Relaxed structures from a DFT study of SiH2 adsorbed on Si-terminated ZrSi2(021) (axes c < a < b)

They can include metastable forms and reference structures, such as a clean host or a free molecule. Learned potentials proposed many of the starting structures, and made any amorphous part.

A slab (H2Si37Zr18), relaxed in rev-vdW-DF2 with the first 30 atoms held:
57
Lattice="9.9472 0 0 -3.7619 9.2084 0 0 0 25" pbc="T T F"
Si 2.498 0.55 6
Si 4.559 3.619 6
Si 6.621 6.689 6
Si 7.399 1.712 6.352
Si -0.487 4.781 6.352
Si 1.575 7.851 6.352
Zr 9.669 0.187 7.045
Zr 1.783 3.256 7.045
Zr 3.845 6.326 7.045
Zr 4.782 1.242 7.301
Zr 6.844 4.311 7.301
Zr -1.041 7.381 7.301
Si -0.833 2.787 7.994
Si 1.229 5.856 7.994
Si 3.291 8.926 7.994
Si 2.007 0.879 8.345
Si 4.068 3.949 8.345
Si 6.13 7.018 8.345
Si 5.917 2.707 9.291
Si -1.969 5.777 9.291
Si 0.093 8.846 9.291
Si 8.756 0.8 9.642
Si 0.871 3.869 9.642
Si 2.932 6.939 9.642
Zr 3.141 2.345 10.335
Zr 5.202 5.414 10.335
Zr -2.683 8.484 10.335
Zr 6.14 0.33 10.591
Zr 8.202 3.4 10.591
Zr 0.316 6.469 10.591
Si 0.513 1.884 11.265
Si 2.58 4.945 11.302
Si 4.639 8.038 11.261
Si 5.399 3.05 11.665
Si -2.493 6.141 11.661
Si -0.438 9.197 11.662
Si 7.218 1.833 12.63
Si -0.674 4.911 12.585
Si 1.392 7.973 12.582
Si 2.263 2.914 13.011
Si 4.353 6.042 12.974
Si -3.575 9.083 12.969
Zr 6.617 4.469 13.635
Zr -1.281 7.543 13.647
Zr 4.545 1.36 13.652
Zr -0.368 2.506 13.826
Zr 1.625 5.587 13.86
Zr 3.731 8.619 13.852
Si 1.774 0.968 14.528
Si 3.843 4.207 14.462
Si 5.952 7.171 14.521
Si -0.871 5.03 14.928
Si 1.209 8.103 14.922
Si 7.173 1.946 15.012
H 4.34 1.695 15.713
Si 5.244 3.014 15.876
H 5.183 3.144 17.363

A slab (H2Si37Zr18), relaxed in rev-vdW-DF2 with the first 30 atoms held:
57
Lattice="9.9472 0 0 -3.7619 9.2084 0 0 0 25" pbc="T T F"
Si 2.498 0.55 6
Si 4.559 3.619 6
Si 6.621 6.689 6
Si 7.399 1.712 6.352
Si -0.487 4.781 6.352
Si 1.575 7.851 6.352
Zr 9.669 0.187 7.045
Zr 1.783 3.256 7.045
Zr 3.845 6.326 7.045
Zr 4.782 1.242 7.301
Zr 6.844 4.311 7.301
Zr -1.041 7.381 7.301
Si -0.833 2.787 7.994
Si 1.229 5.856 7.994
Si 3.291 8.926 7.994
Si 2.007 0.879 8.345
Si 4.068 3.949 8.345
Si 6.13 7.018 8.345
Si 5.917 2.707 9.291
Si -1.969 5.777 9.291
Si 0.093 8.846 9.291
Si 8.756 0.8 9.642
Si 0.871 3.869 9.642
Si 2.932 6.939 9.642
Zr 3.141 2.345 10.335
Zr 5.202 5.414 10.335
Zr -2.683 8.484 10.335
Zr 6.14 0.33 10.591
Zr 8.202 3.4 10.591
Zr 0.316 6.469 10.591
Si 0.513 1.886 11.277
Si 2.572 4.951 11.275
Si 4.63 8.026 11.286
Si 5.408 3.044 11.663
Si -2.481 6.122 11.662
Si -0.411 9.19 11.662
Si 7.228 1.834 12.592
Si -0.652 4.892 12.569
Si 1.398 7.962 12.591
Si 2.255 2.941 12.927
Si 4.333 6.063 12.996
Si -3.613 9.044 12.995
Zr 4.6 1.365 13.697
Zr 6.618 4.474 13.651
Zr -1.277 7.53 13.651
Zr -0.39 2.512 13.82
Zr 1.651 5.551 13.82
Zr 3.72 8.638 13.873
Si 1.855 1.027 14.481
Si 3.874 4.036 14.484
Si 5.935 7.15 14.56
Si 7.072 1.981 14.933
Si -0.851 5.026 14.899
Si 1.203 8.051 14.933
H 4.527 1.412 15.796
Si 3.199 2.303 15.946
H 3.151 2.332 17.443

A slab (H2Si37Zr18), relaxed in rev-vdW-DF2 with the first 30 atoms held:
57
Lattice="9.9472 0 0 -3.7619 9.2084 0 0 0 25" pbc="T T F"
Si 2.498 0.55 6
Si 4.559 3.619 6
Si 6.621 6.689 6
Si 7.399 1.712 6.352
Si -0.487 4.781 6.352
Si 1.575 7.851 6.352
Zr 9.669 0.187 7.045
Zr 1.783 3.256 7.045
Zr 3.845 6.326 7.045
Zr 4.782 1.242 7.301
Zr 6.844 4.311 7.301
Zr -1.041 7.381 7.301
Si -0.833 2.787 7.994
Si 1.229 5.856 7.994
Si 3.291 8.926 7.994
Si 2.007 0.879 8.345
Si 4.068 3.949 8.345
Si 6.13 7.018 8.345
Si 5.917 2.707 9.291
Si -1.969 5.777 9.291
Si 0.093 8.846 9.291
Si 8.756 0.8 9.642
Si 0.871 3.869 9.642
Si 2.932 6.939 9.642
Zr 3.141 2.345 10.335
Zr 5.202 5.414 10.335
Zr -2.683 8.484 10.335
Zr 6.14 0.33 10.591
Zr 8.202 3.4 10.591
Zr 0.316 6.469 10.591
Si 0.51 1.879 11.275
Si 2.582 4.958 11.253
Si 4.635 8.018 11.265
Si 5.399 3.05 11.657
Si -2.482 6.114 11.676
Si -0.424 9.2 11.656
Si 7.226 1.829 12.599
Si -0.641 4.883 12.648
Si 1.394 7.991 12.592
Si 2.237 2.961 12.94
Si 4.335 6.029 13.01
Si -3.598 9.053 12.986
Zr 6.586 4.449 13.641
Zr -1.267 7.546 13.633
Zr 4.554 1.405 13.652
Zr 1.705 5.584 13.821
Zr -0.361 2.478 13.904
Zr 3.723 8.633 13.854
Si 1.877 0.936 14.37
Si 3.882 4.049 14.465
Si 5.931 7.157 14.544
Si 7.033 1.957 14.942
Si 1.209 8.093 14.937
Si -1.043 5.14 15.028
H 0.699 2.581 15.711
Si 0.878 4.154 15.938
H 0.848 4.175 17.433

A slab (H2Si37Zr18), relaxed in rev-vdW-DF2 with the first 30 atoms held:
57
Lattice="9.9472 0 0 -3.7619 9.2084 0 0 0 25" pbc="T T F"
Si 2.498 0.55 6
Si 4.559 3.619 6
Si 6.621 6.689 6
Si 7.399 1.712 6.352
Si -0.487 4.781 6.352
Si 1.575 7.851 6.352
Zr 9.669 0.187 7.045
Zr 1.783 3.256 7.045
Zr 3.845 6.326 7.045
Zr 4.782 1.242 7.301
Zr 6.844 4.311 7.301
Zr -1.041 7.381 7.301
Si -0.833 2.787 7.994
Si 1.229 5.856 7.994
Si 3.291 8.926 7.994
Si 2.007 0.879 8.345
Si 4.068 3.949 8.345
Si 6.13 7.018 8.345
Si 5.917 2.707 9.291
Si -1.969 5.777 9.291
Si 0.093 8.846 9.291
Si 8.756 0.8 9.642
Si 0.871 3.869 9.642
Si 2.932 6.939 9.642
Zr 3.141 2.345 10.335
Zr 5.202 5.414 10.335
Zr -2.683 8.484 10.335
Zr 6.14 0.33 10.591
Zr 8.202 3.4 10.591
Zr 0.316 6.469 10.591
Si 0.524 1.888 11.267
Si 2.574 4.94 11.267
Si 4.633 8.024 11.288
Si 5.394 3.064 11.665
Si -2.492 6.128 11.652
Si -0.434 9.195 11.665
Si 7.214 1.833 12.637
Si -0.671 4.905 12.579
Si 1.393 7.976 12.637
Si 2.273 2.928 13.009
Si 4.319 6.02 12.984
Si -3.577 9.072 12.984
Zr 4.504 1.429 13.643
Zr 6.601 4.503 13.64
Zr -1.31 7.533 13.64
Zr -0.356 2.499 13.814
Zr 1.676 5.523 13.814
Zr 3.726 8.633 13.88
Si 1.792 0.985 14.529
Si 3.889 4.108 14.529
Si 5.917 7.162 14.528
Si -0.865 5.036 14.916
Si 7.198 2.128 15.022
Si 1.114 7.88 15.021
H 4.39 1.505 15.729
Si 5.706 0.622 16.003
H 5.734 0.601 17.494

A slab (H2Si37Zr18), relaxed in rev-vdW-DF2 with the first 30 atoms held:
57
Lattice="9.9472 0 0 -3.7619 9.2084 0 0 0 25" pbc="T T F"
Si 2.498 0.55 6
Si 4.559 3.619 6
Si 6.621 6.689 6
Si 7.399 1.712 6.352
Si -0.487 4.781 6.352
Si 1.575 7.851 6.352
Zr 9.669 0.187 7.045
Zr 1.783 3.256 7.045
Zr 3.845 6.326 7.045
Zr 4.782 1.242 7.301
Zr 6.844 4.311 7.301
Zr -1.041 7.381 7.301
Si -0.833 2.787 7.994
Si 1.229 5.856 7.994
Si 3.291 8.926 7.994
Si 2.007 0.879 8.345
Si 4.068 3.949 8.345
Si 6.13 7.018 8.345
Si 5.917 2.707 9.291
Si -1.969 5.777 9.291
Si 0.093 8.846 9.291
Si 8.756 0.8 9.642
Si 0.871 3.869 9.642
Si 2.932 6.939 9.642
Zr 3.141 2.345 10.335
Zr 5.202 5.414 10.335
Zr -2.683 8.484 10.335
Zr 6.14 0.33 10.591
Zr 8.202 3.4 10.591
Zr 0.316 6.469 10.591
Si 0.511 1.886 11.283
Si 2.571 4.952 11.283
Si 4.633 8.024 11.297
Si 5.421 3.051 11.644
Si -0.412 9.176 11.644
Si -2.486 6.124 11.668
Si 7.233 1.831 12.594
Si -0.653 4.893 12.572
Si 1.402 7.959 12.594
Si 2.252 2.942 12.925
Si 4.323 6.046 13.021
Si -3.601 9.059 13.021
Zr 4.577 1.38 13.589
Zr 6.613 4.469 13.654
Zr -1.274 7.535 13.654
Zr -0.396 2.504 13.832
Zr 1.656 5.558 13.832
Zr 3.718 8.639 13.884
Si 1.915 1.051 14.494
Si 3.875 3.969 14.494
Si 5.935 7.149 14.569
Si 7.019 1.981 14.932
Si -0.852 5.026 14.903
Si 1.182 8.1 14.932
Si 2.804 2.571 16.157
H 1.747 3.282 16.946
H 3.729 1.951 17.166
